Relaxed structures from a DFT study of these cases:
- an O vacancy with added S near the interface of amorphous SiO2 on amorphous InGaZnO4 (model 2)
- an O vacancy near the interface of amorphous SiO2 on amorphous InGaZnO4 (model 2)

They can include metastable forms and reference structures, such as a clean host or a free molecule. Learned potentials proposed many of the starting structures, and made any amorphous part.

A periodic cell (Ga20In20O149SSi35Zn20, charge +2), relaxed in r2SCAN:
245
Lattice="11 0 0 0 11 0 0 0 26.7144" pbc="T T T"
O 7.008 1.477 0.126
In 8.416 5.84 0.079
O 3.587 9.068 0.071
Zn 9.02 1.183 0.186
Zn 10.764 3.542 0.518
O 7.274 3.965 0.459
O 6.645 6.923 0.646
Zn 5.858 0.179 0.833
O 6.751 9.502 0.819
O 9.726 10.553 0.93
Ga 2.572 10.486 1.013
Zn 2.695 7.576 1.066
O 9.711 7.832 1.163
Zn 2.412 2.497 1.621
O 4.216 0.121 1.73
O 3.857 6.247 1.653
O 1.536 9.091 1.756
O 9.607 2.463 1.851
O 1.072 4.031 1.939
O 1.596 0.807 2.054
O 9.025 5.377 2.093
In 8.46 9.25 2.167
Zn 10.564 6.642 2.35
Zn 10.559 0.661 2.385
In 7.853 3.517 2.504
In 5.652 6.713 2.491
O 3.584 3.272 2.864
In 2.786 5.151 3.065
O 1.331 6.76 3.173
O 7.368 7.736 3.28
O 6.621 2.07 3.386
Ga 4.614 10.365 3.393
In 10.881 3.475 3.548
O 6.634 5.033 3.455
O 8.995 10.803 3.515
Ga 1.815 8.599 3.553
O 3.722 8.774 3.621
O 6.387 10.277 3.761
Zn 1.95 0.79 4.034
Zn 4.817 2.434 4.034
Ga 8.281 6.072 3.983
O 0.263 1.63 4.288
O 9.861 6.997 4.301
Ga 7.425 0.723 4.372
O 9.116 4.135 4.387
O 4.435 6.244 4.371
O 3.816 0.648 4.516
O 1.021 10.016 4.505
O 1.535 4.519 4.925
Zn 6.95 8.688 5.016
Zn 10.144 0.121 5.125
Ga 5.748 5.09 5.185
In 0.488 6.327 5.297
Ga 3.906 7.715 5.42
O 2.023 7.888 5.445
O 8.677 1.358 5.625
O 4.464 3.715 5.587
O 7.084 6.558 5.583
O 5.188 8.984 6.027
O 6.196 1.014 6.204
Ga 2.717 3.771 6.215
O 8.239 9.668 6.156
Ga 1.272 9.543 6.326
In 9.005 3.254 6.392
O 6.937 4.186 6.394
In 4.404 0.072 6.502
O 2.581 2.01 6.804
O 0.109 10.962 6.859
O 9.465 5.246 6.995
O 4.166 6.721 7.063
Ga 7.716 5.769 7.219
Zn 7.864 0.376 7.261
Zn 6.137 2.669 7.274
O 2.81 9.913 7.262
O 0.663 6.721 7.372
Ga 0.876 1.491 7.497
O 10.831 2.978 7.475
Ga 8.723 8.712 7.608
Zn 5.62 7.914 7.662
S 0.039 8.181 7.765
O 2.264 4.591 7.868
Zn 0.104 4.798 8.131
O 7.498 7.452 8.116
O 8.004 2.163 8.183
Ga 3.103 6.137 8.421
O 4.548 0.584 8.619
Zn 3.284 2.351 8.769
O 5.243 3.125 8.902
O 8.219 9.939 8.946
O 7.321 5.06 9.004
O 1.623 1.218 9.189
In 3.439 9.898 9.225
O 5.059 8.6 9.359
O 10.412 5.99 9.572
O 2.295 7.286 9.735
O 4.362 5.831 9.783
Ga 8.58 2.437 9.893
Ga 5.726 4.616 9.86
Ga 8.674 5.631 10.097
O 9.973 1.265 10.153
Ga 0.535 7.232 10.316
Zn 9.574 10.403 10.263
In 5.299 1.387 10.427
In 6.834 8.832 10.458
Ga 0.663 1.871 10.597
O 3.63 2.578 10.77
O 10.96 8.988 10.823
O 9.056 3.974 10.867
O 1.026 3.646 10.998
O 7.26 1.897 11.12
O 3.228 10.582 11.114
Ga 3.847 7.012 11.183
O 8.141 7.026 11.197
O 5.847 10.578 11.399
Ga 2.751 3.827 11.696
O 6.077 4.692 11.671
O 8.416 9.69 11.76
In 1.452 10.028 11.948
Zn 10.596 4.539 11.99
O 5.466 7.801 11.978
O 0.1 6.517 12.109
O 0.781 1.001 12.222
O 3.096 5.602 12.251
O 2.826 8.222 12.281
In 9.625 8.123 12.489
Zn 7.137 3.33 12.561
In 7.355 0.293 12.696
In 6.813 6.304 12.824
In 4.369 9.673 12.787
Zn 1.577 7.066 13.278
O 2.664 3.346 13.471
O 6.158 1.991 13.584
O 8.108 4.678 13.622
O 0.385 8.853 13.608
O 10.453 3.585 13.741
O 8.962 0.721 13.865
In 0.976 2.101 13.945
O 2.444 10.409 13.907
O 8.332 7.374 13.966
O 5.667 10.59 14.175
In 3.523 5.024 14.297
O 5.328 6.161 14.409
Si 9.214 4.113 14.687
Si 1.176 9.818 14.704
Si 5.598 1.103 14.828
O 0.156 0.041 15.06
O 2.182 6.505 15.094
O 8.976 9.459 15.233
Si 9.503 10.977 15.163
O 4.105 1.51 15.284
Si 8.213 8.068 15.44
O 8.453 2.99 15.546
O 4.066 8.178 15.618
Si 5.345 7.184 15.704
O 6.623 8.139 15.726
O 1.626 2.511 15.787
O 9.836 5.151 15.778
O 1.532 8.941 15.994
O 6.577 1.239 16.116
Si 2.583 7.725 16.141
Si 3.152 2.433 16.197
O 3.913 3.98 16.189
O 9.126 0.678 16.555
Si 8.009 1.84 16.586
O 8.859 7.318 16.689
O 5.189 6.184 16.962
Si 9.399 5.873 17.172
Si 4.696 4.731 17.476
O 3.17 1.975 17.722
O 2.665 7.397 17.694
O 5.939 3.851 17.925
O 8.236 5.055 17.925
O 8.018 2.404 18.087
O 10.59 6.141 18.216
O 0.731 0.805 18.382
Si 7.429 3.819 18.578
O 3.645 4.864 18.661
Si 1.988 1.79 18.808
Si 2.611 7.902 19.244
O 9.83 9.784 19.213
O 1.376 3.212 19.264
O 3.021 9.45 19.434
Si 10.834 0.048 19.525
Si 10.879 6.564 19.765
O 1.135 7.57 19.774
O 2.847 1.085 19.985
O 3.636 7.035 20.118
O 7.439 3.878 20.178
Si 3.813 5.441 20.18
O 9.929 1.145 20.324
O 9.688 7.439 20.44
Si 2.533 10.589 20.498
O 0.171 5.183 20.573
Si 9.268 9.001 20.57
O 0.938 10.457 20.562
Si 1.274 3.994 20.681
O 5.3 5.233 20.678
O 7.673 9.056 20.908
O 2.697 4.684 21.057
Si 6.51 4.456 21.377
O 7.74 0.555 21.824
Si 9.364 0.603 21.754
O 0.975 2.854 21.784
O 9.793 9.993 21.8
O 3.138 10.47 21.96
Si 7.203 10.03 22.149
O 5.859 3.241 22.209
O 5.611 9.893 22.233
O 7.306 5.501 22.275
O 9.996 1.521 22.921
Si 4.374 10.619 22.959
Si 0.423 2.254 23.164
O 4.853 1.107 23.345
O 8.818 7.427 23.328
O 9.602 4.997 23.368
Si 8.257 5.909 23.508
Si 5.297 2.629 23.568
O 7.792 9.752 23.645
O 1.346 1.198 24.001
O 3.945 3.372 24.137
O 0.434 3.462 24.227
O 0.942 5.992 24.205
Si 8.845 8.711 24.311
O 3.866 9.932 24.321
Si 10.765 4.899 24.454
O 6.458 2.818 24.7
O 10.282 9.248 24.748
O 3.22 7.341 24.751
O 7.573 5.678 24.924
Si 2.05 6.365 25.316
O 5.594 8.328 25.326
Si 4.016 8.66 25.277
Si 1.197 1.249 25.62
Si 3.464 3.524 25.665
O 8.159 8.24 25.738
O 2.734 4.953 25.873
O 10.245 4.946 26.013
O 10.793 1.823 26.205
O 2.395 2.335 26.207
O 1.512 10.775 26.216
Si 6.38 2.933 26.314
O 1.292 7.164 26.511
Si 6.718 8.267 26.454
O 4.769 3.193 26.62
In 10.972 9.035 26.66

A periodic cell (Ga20In20O149SSi35Zn20), relaxed in r2SCAN:
245
Lattice="11 0 0 0 11 0 0 0 26.7144" pbc="T T T"
In 0.028 9.017 -0.002
O 7.046 1.487 0.111
In 8.492 5.868 0.133
O 3.568 9.022 0.108
Zn 9.061 1.175 0.223
O 7.299 3.99 0.486
Zn 10.764 3.534 0.561
O 6.707 6.941 0.645
O 6.812 9.527 0.84
Zn 5.945 0.231 0.956
Ga 2.587 10.487 1.049
O 9.776 10.537 0.953
Zn 2.671 7.523 1.175
O 9.751 7.77 1.19
O 3.954 6.195 1.616
O 4.258 0.069 1.729
Zn 2.378 2.511 1.684
O 9.601 2.435 1.802
O 1.492 9.14 1.761
O 1.068 4.047 1.968
O 1.652 0.808 2.103
O 9.098 5.33 2.13
In 8.515 9.227 2.18
Zn 10.619 0.694 2.401
Zn 10.658 6.591 2.41
In 7.906 3.477 2.532
In 5.733 6.639 2.478
O 3.554 3.271 2.933
O 1.501 6.806 2.914
In 2.843 5.191 3.104
O 6.66 1.951 3.267
O 7.469 7.682 3.274
Ga 4.6 10.273 3.387
O 6.697 4.993 3.482
O 9.009 10.78 3.528
Ga 1.747 8.558 3.582
O 3.655 8.72 3.632
In 10.953 3.607 3.661
O 6.388 10.203 3.717
Zn 4.887 2.351 3.944
Ga 8.386 6.044 4.016
Zn 1.958 0.842 4.189
O 0.205 1.661 4.186
O 4.49 6.222 4.343
Ga 7.43 0.64 4.362
O 9.108 4.096 4.44
O 10.083 6.759 4.364
O 3.886 0.599 4.452
O 1.033 10.009 4.519
O 1.555 4.582 5.003
Zn 6.886 8.634 4.993
Zn 10.114 0.22 5.119
Ga 5.79 5.095 5.202
Ga 3.841 7.659 5.404
O 4.603 3.605 5.497
O 1.941 7.767 5.49
O 8.608 1.413 5.612
O 7.183 6.58 5.564
In 0.369 6.262 5.933
Ga 2.809 3.539 6.007
O 5.104 8.95 5.988
O 8.028 9.799 6.095
O 6.097 1.074 6.233
O 2.373 1.753 6.253
Ga 1.185 9.563 6.336
In 9.004 3.283 6.45
In 4.315 0.075 6.491
O 6.971 4.266 6.463
O 0.051 0.041 6.81
O 4.3 6.552 6.956
O 9.564 5.318 7.07
Ga 7.768 5.866 7.246
O 2.739 9.882 7.238
Zn 7.737 0.504 7.268
Zn 6.043 2.758 7.254
Ga 0.895 1.53 7.405
O 10.88 3.051 7.486
S 10.653 8.274 7.472
Zn 5.567 7.895 7.627
Ga 8.528 8.945 7.594
O 2.938 3.978 7.793
O 1.368 6.103 7.972
O 7.474 7.547 8.089
O 8.034 2.265 8.167
Ga 3.182 5.779 8.184
Zn 0.057 4.675 8.485
O 4.403 0.633 8.613
Zn 3.31 2.411 8.861
O 8.065 10.135 8.943
O 5.427 3.084 9.041
O 7.292 5.192 9.017
O 1.636 1.3 9.089
In 3.375 9.819 9.221
O 5.127 8.714 9.259
Ga 0.622 7.482 9.419
O 4.21 5.809 9.749
O 10.438 6.073 9.761
O 2.415 7.857 9.784
Ga 8.555 2.437 9.904
Ga 5.698 4.685 9.882
O 9.961 1.265 10.094
Ga 8.669 5.682 10.125
Zn 9.554 10.396 10.207
In 5.289 1.368 10.423
Ga 0.653 1.849 10.537
In 6.787 8.866 10.459
O 10.91 8.942 10.631
O 3.636 2.589 10.827
O 9.05 3.995 10.816
O 0.972 3.655 10.9
Ga 3.683 7.104 11.127
O 3.198 10.571 11.119
O 7.274 1.889 11.153
O 8.031 7.052 11.176
O 5.811 10.593 11.427
Ga 2.685 3.855 11.653
O 6.032 4.726 11.692
O 8.416 9.681 11.715
In 1.398 9.923 11.838
O 5.352 7.819 11.905
Zn 10.564 4.538 12.019
O 0.77 0.96 12.143
O 3.003 5.634 12.185
In 9.629 8.028 12.347
O 2.763 8.219 12.452
Zn 7.102 3.349 12.564
O 10.822 6.345 12.593
In 7.352 0.271 12.68
In 6.737 6.359 12.808
In 4.286 9.708 12.805
Zn 1.44 7.016 13.247
O 2.581 3.389 13.436
O 0.292 8.976 13.504
O 6.163 1.986 13.595
O 8.081 4.69 13.633
O 10.37 3.432 13.728
O 8.893 0.674 13.917
In 0.97 2.023 13.901
O 8.201 7.497 13.898
O 2.386 10.511 13.895
In 3.462 5.067 14.236
O 5.625 10.583 14.184
O 5.271 6.202 14.406
Si 1.12 9.857 14.628
Si 9.187 4.065 14.668
Si 5.584 1.096 14.82
O 0.117 0.067 15.082
O 2.154 6.489 15.11
Si 9.472 10.959 15.208
O 4.096 1.543 15.261
Si 8.155 8.072 15.411
O 8.978 9.442 15.37
O 8.362 3.005 15.568
O 4.015 8.221 15.617
O 1.609 2.502 15.749
Si 5.292 7.226 15.698
O 9.866 5.059 15.78
O 6.573 8.171 15.766
O 1.454 8.927 15.897
O 6.539 1.206 16.134
Si 2.526 7.743 16.099
Si 3.132 2.457 16.16
O 3.88 4.01 16.165
O 9.108 0.703 16.587
Si 7.962 1.834 16.593
O 8.783 7.216 16.605
O 5.13 6.225 16.96
Si 9.403 5.83 17.131
Si 4.669 4.755 17.443
O 3.166 2.002 17.692
O 2.601 7.458 17.67
O 5.935 3.902 17.887
O 8.287 5.015 17.961
O 7.949 2.379 18.109
O 10.583 6.19 18.175
O 0.749 0.808 18.391
Si 7.406 3.818 18.575
O 3.654 4.859 18.668
Si 2.007 1.802 18.793
Si 2.593 7.924 19.223
O 9.867 9.791 19.231
O 1.383 3.217 19.26
O 3.012 9.467 19.445
Si 10.857 0.065 19.542
Si 10.868 6.573 19.732
O 1.133 7.57 19.79
O 2.881 1.104 19.965
O 3.644 7.056 20.069
O 7.385 3.889 20.178
Si 3.809 5.463 20.174
O 9.939 1.156 20.333
O 9.685 7.445 20.43
O 0.144 5.179 20.529
Si 2.563 10.62 20.509
Si 9.287 9.01 20.58
O 0.966 10.506 20.598
Si 1.264 4.008 20.669
O 5.274 5.265 20.743
O 7.694 9.075 20.929
O 2.671 4.731 21.045
Si 6.494 4.462 21.403
O 7.767 0.567 21.846
Si 9.391 0.611 21.769
O 0.983 2.87 21.78
O 9.822 10 21.807
O 3.198 10.512 21.958
O 5.849 3.233 22.223
Si 7.239 10.041 22.186
O 7.324 5.473 22.313
O 5.65 9.889 22.29
O 10.033 1.524 22.931
Si 4.403 10.617 23.005
Si 0.46 2.265 23.174
O 8.818 7.441 23.328
O 4.899 1.097 23.406
O 9.648 5.024 23.377
Si 8.288 5.912 23.535
Si 5.321 2.633 23.604
O 7.862 9.778 23.666
O 1.391 1.215 24.005
O 3.967 3.368 24.164
O 0.467 3.476 24.224
O 0.992 5.994 24.214
Si 8.895 8.711 24.334
O 3.859 9.909 24.337
Si 10.806 4.912 24.472
O 6.493 2.86 24.712
O 3.278 7.324 24.758
O 10.345 9.202 24.774
O 7.641 5.688 24.963
Si 2.096 6.369 25.336
Si 4.03 8.653 25.325
O 5.623 8.374 25.36
Si 1.238 1.258 25.634
Si 3.495 3.524 25.701
O 8.195 8.263 25.75
O 2.768 4.953 25.89
O 10.289 4.944 26.027
O 10.826 1.826 26.193
O 2.423 2.347 26.226
O 1.565 10.79 26.221
Si 6.424 2.952 26.335
O 1.331 7.167 26.513
Si 6.758 8.299 26.478
O 4.808 3.194 26.639

A periodic cell (Ga20In20O149SSi35Zn20, charge +1, net moment 1 μB), relaxed in r2SCAN:
245
Lattice="11 0 0 0 11 0 0 0 26.7144" pbc="T T T"
O 7.019 1.46 0.095
In 8.424 5.831 0.098
O 3.568 9.063 0.067
Zn 9.032 1.158 0.216
O 7.271 3.953 0.449
Zn 10.743 3.526 0.532
O 6.649 6.916 0.648
O 6.755 9.494 0.835
Zn 5.883 0.19 0.865
Ga 2.566 10.487 1.03
O 9.731 10.527 0.963
Zn 2.692 7.577 1.086
O 9.689 7.8 1.166
Zn 2.382 2.467 1.642
O 3.862 6.24 1.636
O 4.227 0.093 1.721
O 9.591 2.434 1.847
O 1.525 9.085 1.763
O 1.053 4.007 1.948
O 1.604 0.781 2.094
O 9.037 5.323 2.085
In 8.444 9.216 2.206
Zn 10.553 0.627 2.436
Zn 10.539 6.61 2.363
In 7.837 3.487 2.499
In 5.653 6.683 2.495
O 3.619 3.275 2.79
In 2.782 5.132 3.035
O 1.328 6.758 3.157
O 6.615 1.996 3.32
O 7.363 7.683 3.304
Ga 4.61 10.317 3.38
O 6.616 4.994 3.453
O 8.976 10.754 3.546
In 10.848 3.459 3.56
Ga 1.8 8.603 3.569
O 3.705 8.736 3.62
O 6.38 10.204 3.753
Zn 4.809 2.374 3.966
Ga 8.258 6.025 4.048
Zn 1.932 0.798 4.131
O 0.199 1.587 4.255
O 9.851 6.944 4.309
Ga 7.382 0.676 4.39
O 9.074 4.112 4.401
O 4.406 6.21 4.366
O 3.825 0.606 4.47
O 0.991 9.997 4.542
O 1.528 4.482 4.88
Zn 6.899 8.636 5.052
Zn 10.109 0.085 5.171
Ga 5.701 5.04 5.17
In 0.524 6.308 5.25
Ga 3.891 7.678 5.433
O 4.439 3.64 5.513
O 2.01 7.866 5.458
O 8.646 1.32 5.632
O 7.041 6.514 5.602
O 6.168 0.967 6.118
Ga 2.696 3.642 6.122
O 5.148 8.939 6.08
O 8.2 9.615 6.179
In 8.938 3.218 6.401
O 6.855 4.141 6.396
Ga 1.225 9.512 6.367
In 4.334 0.087 6.506
O 2.469 1.85 6.5
O 0.067 10.933 6.927
O 9.31 5.198 7.067
O 4.127 6.663 7.068
Zn 6.08 2.587 7.226
Zn 7.794 0.323 7.272
Ga 7.569 5.712 7.282
O 0.602 6.599 7.341
O 2.753 9.913 7.284
O 10.834 2.996 7.39
Ga 0.887 1.496 7.452
Ga 8.648 8.639 7.63
S 10.977 8.071 7.742
O 2.37 4.412 7.85
Zn 5.497 7.904 7.758
Zn 10.921 4.772 8.149
O 7.963 2.126 8.164
O 7.381 7.42 8.164
Ga 3.061 6.053 8.41
O 4.816 0.249 8.578
O 5.146 3.022 8.815
Zn 3.134 2.87 8.941
O 8.202 9.884 8.964
O 1.703 1.511 9.145
O 7.2 4.992 9.061
In 3.415 9.839 9.247
O 10.327 5.963 9.597
O 4.895 8.362 9.575
O 2.231 7.203 9.661
O 4.268 5.688 9.799
Ga 8.511 2.402 9.887
Ga 5.612 4.452 9.937
O 9.973 1.28 10.102
Ga 8.576 5.59 10.123
Zn 9.591 10.396 10.237
Ga 0.492 7.23 10.273
In 5.129 1.275 10.378
In 6.848 8.796 10.498
Ga 0.627 1.964 10.57
O 3.817 2.895 10.843
O 10.988 9.013 10.78
O 9.023 3.935 10.881
O 1.038 3.736 10.992
Ga 3.957 7.118 11.045
O 7.156 1.897 11.074
O 3.326 10.831 11.072
O 8.146 7.025 11.218
O 5.884 10.531 11.401
Ga 2.733 4 11.744
O 6.082 4.723 11.705
O 8.46 9.713 11.771
In 1.515 10.123 11.845
Zn 10.567 4.592 11.979
O 0.115 6.548 12.092
O 5.513 7.81 12.072
O 2.874 8.364 12.095
O 0.806 1.082 12.181
O 3.123 5.768 12.283
Zn 7.134 3.341 12.535
In 9.669 8.152 12.49
In 7.37 0.325 12.662
In 4.41 9.722 12.786
In 6.84 6.322 12.865
Zn 1.686 7.139 13.145
O 2.64 3.472 13.5
O 6.221 2.018 13.617
O 8.123 4.697 13.625
O 0.458 8.891 13.559
O 10.46 3.613 13.734
O 2.487 10.474 13.844
O 8.962 0.75 13.865
In 1 2.156 13.928
O 8.384 7.4 13.992
O 5.701 10.62 14.195
In 3.563 5.122 14.311
O 5.391 6.187 14.487
Si 1.223 9.872 14.642
Si 9.227 4.134 14.685
Si 5.647 1.129 14.845
O 0.191 0.087 15.004
O 2.221 6.614 15.048
Si 9.541 0.012 15.146
O 4.154 1.564 15.289
O 9.042 9.487 15.257
Si 8.273 8.098 15.459
O 8.466 3.02 15.557
O 4.13 8.233 15.663
O 1.655 2.516 15.785
O 9.857 5.161 15.788
Si 5.4 7.228 15.759
O 6.688 8.169 15.786
O 1.602 9.045 15.964
O 6.613 1.248 16.149
Si 2.617 7.802 16.118
Si 3.183 2.475 16.191
O 3.928 4.032 16.198
O 9.184 0.717 16.547
Si 8.047 1.86 16.59
O 8.928 7.347 16.709
O 5.214 6.235 17.026
Si 9.431 5.888 17.178
Si 4.719 4.765 17.485
O 3.197 2.017 17.72
O 2.645 7.434 17.672
O 5.962 3.873 17.92
O 8.255 5.087 17.937
O 8.055 2.431 18.093
O 10.623 6.127 18.231
O 0.756 0.831 18.381
Si 7.45 3.842 18.575
O 3.667 4.87 18.675
Si 2.017 1.816 18.802
Si 2.619 7.921 19.224
O 9.86 9.798 19.209
O 1.4 3.232 19.275
O 3.028 9.469 19.418
Si 10.856 0.07 19.517
Si 10.902 6.569 19.774
O 1.155 7.578 19.785
O 2.876 1.102 19.976
O 3.656 7.059 20.092
O 7.442 3.894 20.178
Si 3.83 5.466 20.183
O 9.94 1.159 20.316
O 9.71 7.452 20.437
Si 2.554 10.608 20.487
O 0.19 5.194 20.596
Si 9.293 9.014 20.563
O 0.959 10.486 20.562
Si 1.298 4.008 20.695
O 5.314 5.269 20.696
O 7.697 9.067 20.9
O 2.715 4.714 21.067
Si 6.515 4.464 21.38
Si 9.38 0.615 21.746
O 7.755 0.561 21.819
O 1.008 2.859 21.791
O 9.815 10.007 21.793
O 3.166 10.474 21.944
Si 7.225 10.035 22.147
O 5.846 3.246 22.196
O 5.634 9.888 22.234
O 7.318 5.491 22.291
O 10.01 1.536 22.909
Si 4.392 10.612 22.956
Si 0.442 2.256 23.166
O 4.871 1.099 23.341
O 8.825 7.427 23.332
O 9.617 4.997 23.373
Si 8.271 5.907 23.52
Si 5.298 2.628 23.561
O 7.82 9.759 23.638
O 1.349 1.188 24.003
O 3.941 3.357 24.132
O 0.451 3.461 24.228
O 0.954 5.988 24.212
Si 8.855 8.709 24.32
O 3.87 9.917 24.308
Si 10.777 4.894 24.463
O 6.466 2.826 24.681
O 3.228 7.331 24.754
O 10.294 9.232 24.765
O 7.591 5.679 24.935
Si 2.06 6.356 25.328
O 5.595 8.334 25.338
Si 4.014 8.655 25.283
Si 1.195 1.24 25.624
Si 3.465 3.506 25.667
O 8.155 8.249 25.737
O 2.745 4.94 25.873
O 10.253 4.935 26.016
O 10.787 1.813 26.197
O 2.392 2.325 26.205
O 1.51 10.771 26.226
Si 6.389 2.919 26.299
O 1.298 7.151 26.52
Si 6.72 8.266 26.467
O 4.778 3.167 26.603
In 10.967 9.02 26.69

A periodic cell (Ga20In20O149SSi35Zn20, charge +2), relaxed in HSE06:
245
Lattice="11 0 0 0 11 0 0 0 26.7144" pbc="T T T"
In 8.374 5.768 0.037
O 3.602 9.091 0.036
O 6.989 1.454 0.103
Zn 9.017 1.201 0.165
O 7.263 3.927 0.445
Zn 10.762 3.567 0.52
O 6.661 6.901 0.64
Zn 5.856 0.128 0.786
O 6.782 9.475 0.808
O 9.732 10.587 0.92
Zn 2.721 7.601 1.035
Ga 2.587 10.508 1
O 9.769 7.91 1.206
Zn 2.413 2.533 1.614
O 4.234 0.11 1.723
O 3.876 6.289 1.676
O 1.575 9.111 1.746
O 9.599 2.487 1.838
O 1.063 4.056 1.95
O 1.621 0.833 2.037
O 9.018 5.387 2.041
In 8.486 9.267 2.162
Zn 10.561 6.643 2.34
Zn 10.564 0.697 2.363
In 7.861 3.539 2.503
In 5.678 6.722 2.491
O 3.592 3.313 2.847
In 2.803 5.181 3.062
O 1.351 6.787 3.172
O 7.378 7.758 3.278
O 6.631 2.109 3.394
Ga 4.617 10.392 3.399
O 6.647 5.054 3.452
Ga 1.841 8.622 3.541
O 8.994 10.816 3.508
In 10.885 3.497 3.552
O 3.733 8.804 3.635
O 6.386 10.311 3.77
Zn 1.948 0.788 4.011
Zn 4.812 2.462 4.03
Ga 8.279 6.088 3.997
O 0.259 1.642 4.242
Ga 7.443 0.747 4.339
O 9.88 6.963 4.287
O 9.118 4.144 4.37
O 4.452 6.274 4.372
O 3.817 0.669 4.521
O 1.036 10.022 4.499
O 1.538 4.544 4.915
Zn 6.956 8.723 5.01
Zn 10.149 0.159 5.12
Ga 5.75 5.108 5.18
In 0.538 6.369 5.262
Ga 3.921 7.737 5.423
O 2.042 7.917 5.453
O 8.663 1.381 5.615
O 4.449 3.757 5.569
O 7.092 6.561 5.575
O 5.193 9.007 6.027
O 6.177 1.042 6.236
Ga 2.716 3.808 6.222
O 8.238 9.689 6.173
Ga 1.289 9.574 6.324
In 8.994 3.265 6.385
O 6.92 4.2 6.399
In 4.41 0.085 6.504
O 0.14 -0.001 6.836
O 2.585 2.059 6.829
O 9.428 5.222 7.017
O 4.169 6.754 7.075
Zn 7.846 0.395 7.246
Ga 7.703 5.774 7.222
Zn 6.147 2.691 7.309
O 0.587 6.761 7.325
O 2.821 9.946 7.272
O 10.826 2.998 7.443
Ga 0.88 1.527 7.499
Ga 8.722 8.731 7.619
Zn 5.638 7.932 7.655
S 0.029 8.213 7.749
O 2.242 4.659 7.843
Zn 0.089 4.827 8.104
O 7.511 7.456 8.093
O 8.01 2.168 8.2
Ga 3.114 6.162 8.431
O 4.544 0.598 8.641
Zn 3.286 2.326 8.795
O 5.242 3.136 8.937
O 7.295 5.094 9.018
O 8.211 9.925 8.972
O 1.598 1.255 9.197
In 3.468 9.898 9.224
O 5.093 8.634 9.344
O 10.4 6.019 9.561
O 2.282 7.282 9.745
O 4.355 5.847 9.799
Ga 8.576 2.437 9.912
Ga 5.72 4.635 9.88
Ga 8.669 5.645 10.089
O 9.959 1.264 10.193
Ga 0.526 7.235 10.325
Zn 9.557 10.399 10.284
In 5.314 1.4 10.434
In 6.824 8.843 10.477
Ga 0.651 1.862 10.625
O 3.64 2.56 10.803
O 9.059 3.989 10.846
O 10.95 8.984 10.845
O 7.257 1.9 11.142
O 1.024 3.623 11.051
O 3.196 10.525 11.111
Ga 3.825 6.986 11.22
O 8.126 7.023 11.209
O 5.83 10.588 11.409
Ga 2.75 3.795 11.731
O 6.072 4.699 11.689
O 8.393 9.678 11.778
Zn 10.578 4.529 12.002
O 5.449 7.797 11.978
In 1.436 10.01 11.97
O 0.08 6.515 12.112
O 0.79 0.988 12.245
O 3.098 5.57 12.272
O 2.816 8.196 12.308
In 9.605 8.112 12.492
Zn 7.097 3.325 12.597
In 7.335 0.28 12.71
In 6.802 6.306 12.831
In 4.351 9.661 12.775
Zn 1.545 7.064 13.298
O 2.659 3.341 13.508
O 6.15 1.958 13.604
O 8.095 4.663 13.646
O 0.363 8.837 13.621
O 10.432 3.557 13.752
O 8.933 0.665 13.89
O 2.424 10.379 13.912
In 0.969 2.101 13.957
O 8.314 7.374 13.969
O 5.636 10.566 14.171
In 3.513 5.021 14.318
O 5.318 6.153 14.417
Si 9.197 4.082 14.701
Si 1.158 9.797 14.715
Si 5.584 1.068 14.839
O 0.14 0.014 15.074
O 2.179 6.493 15.102
Si 9.492 10.941 15.186
O 4.101 1.493 15.298
O 8.979 9.423 15.28
Si 8.202 8.041 15.455
O 8.433 2.956 15.552
O 4.062 8.159 15.635
Si 5.338 7.166 15.716
O 6.616 8.117 15.745
O 1.622 2.471 15.798
O 9.832 5.106 15.794
O 1.526 8.919 15.998
O 6.57 1.192 16.121
Si 2.579 7.71 16.148
Si 3.146 2.414 16.205
O 3.897 3.965 16.198
O 9.117 0.653 16.57
Si 7.994 1.805 16.59
O 8.842 7.268 16.688
O 5.182 6.158 16.962
Si 9.392 5.835 17.181
Si 4.688 4.71 17.48
O 3.173 1.962 17.729
O 2.66 7.375 17.697
O 5.931 3.829 17.917
O 8.234 5.015 17.93
O 7.994 2.37 18.089
O 10.578 6.118 18.221
O 0.741 0.793 18.391
Si 7.416 3.788 18.575
O 3.651 4.853 18.672
Si 1.996 1.774 18.817
Si 2.608 7.886 19.241
O 9.842 9.775 19.211
O 1.39 3.197 19.273
O 3.019 9.432 19.419
Si 10.844 0.035 19.528
Si 10.88 6.55 19.762
O 1.134 7.553 19.764
O 2.857 1.063 19.985
O 3.631 7.026 20.121
O 7.423 3.855 20.171
Si 3.816 5.436 20.186
O 9.94 1.131 20.323
O 9.698 7.434 20.436
Si 2.541 10.567 20.488
O 0.181 5.173 20.568
Si 9.281 8.993 20.563
O 0.948 10.44 20.561
Si 1.282 3.987 20.682
O 5.302 5.239 20.682
O 7.688 9.049 20.898
O 2.702 4.679 21.06
Si 6.513 4.456 21.366
O 7.758 0.543 21.826
Si 9.378 0.593 21.75
O 0.98 2.853 21.784
O 9.802 9.984 21.793
O 3.156 10.43 21.942
Si 7.226 10.019 22.142
O 5.867 3.253 22.209
O 7.33 5.503 22.237
O 5.636 9.892 22.214
O 10.005 1.516 22.913
Si 4.394 10.612 22.929
Si 0.424 2.258 23.16
O 4.843 1.11 23.294
O 8.831 7.416 23.322
O 9.611 4.998 23.355
Si 5.292 2.623 23.55
Si 8.264 5.902 23.483
O 7.806 9.731 23.639
O 1.345 1.209 24.001
O 3.946 3.366 24.119
O 0.43 3.468 24.217
O 0.952 5.993 24.194
Si 8.857 8.693 24.308
O 3.913 9.933 24.301
Si 10.771 4.907 24.441
O 6.445 2.788 24.688
O 3.234 7.353 24.723
O 10.284 9.236 24.755
O 7.559 5.655 24.881
Si 2.064 6.38 25.293
O 5.611 8.311 25.331
Si 4.039 8.661 25.255
Si 1.199 1.275 25.617
Si 3.468 3.536 25.643
O 8.177 8.201 25.729
O 2.76 4.973 25.846
O 10.239 4.958 25.993
O 10.799 1.848 26.2
O 2.392 2.365 26.194
O 1.518 10.803 26.213
Si 6.365 2.903 26.299
Si 6.741 8.241 26.45
O 1.317 7.182 26.486
O 4.764 3.192 26.599
In 10.981 9.064 26.66
